Relaxed crystal structures

Ni3BeB (Im-3), relaxed in r2SCAN:
{"group": "Im-3", "cell": {"a": 7.314}, "sites": [["Be", "2a", 0, 0, 0], ["Be", "6b", 0, 0.5, 0.5], ["B", "8c", 0.25, 0.25, 0.25], ["Ni", "24g", 0, 0.1998, 0.2892]]}

LiReO3 (Im-3), relaxed in r2SCAN:
{"group": "Im-3", "cell": {"a": 7.428}, "sites": [["Li", "2a", 0, 0, 0], ["Li", "6b", 0, 0.5, 0.5], ["Re", "8c", 0.25, 0.25, 0.25], ["O", "24g", 0, 0.1933, 0.2961]]}

BaNi7Sn12 (Im-3), relaxed in r2SCAN:
{"group": "Im-3", "cell": {"a": 9.554}, "sites": [["Ba", "2a", 0, 0, 0], ["Ni", "6b", 0, 0.5, 0.5], ["Ni", "8c", 0.25, 0.25, 0.25], ["Sn", "24g", 0, 0.2053, 0.3335]]}

Ni3GeB (Im-3), relaxed in r2SCAN:
{"group": "Im-3", "cell": {"a": 7.608}, "sites": [["Ge", "2a", 0, 0, 0], ["Ge", "6b", 0, 0.5, 0.5], ["B", "8c", 0.25, 0.25, 0.25], ["Ni", "24g", 0, 0.2055, 0.273]]}

NaCu3Re4O12 (Im-3), relaxed in r2SCAN:
{"group": "Im-3", "cell": {"a": 7.473}, "sites": [["Na", "2a", 0, 0, 0], ["Cu", "6b", 0, 0.5, 0.5], ["Re", "8c", 0.25, 0.25, 0.25], ["O", "24g", 0, 0.1815, 0.3052]]}

GdNi3Co4O12 (Im-3), relaxed in r2SCAN:
{"group": "Im-3", "cell": {"a": 7.093}, "sites": [["Gd", "2a", 0, 0, 0], ["Ni", "6b", 0, 0.5, 0.5], ["Co", "8c", 0.25, 0.25, 0.25], ["O", "24g", 0, 0.1773, 0.3082]]}

GdCu3Mn4O12 (Im-3), relaxed in r2SCAN:
{"group": "Im-3", "cell": {"a": 7.247}, "sites": [["Gd", "2a", 0, 0, 0], ["Cu", "6b", 0, 0.5, 0.5], ["Mn", "8c", 0.25, 0.25, 0.25], ["O", "24g", 0, 0.179, 0.2993]]}
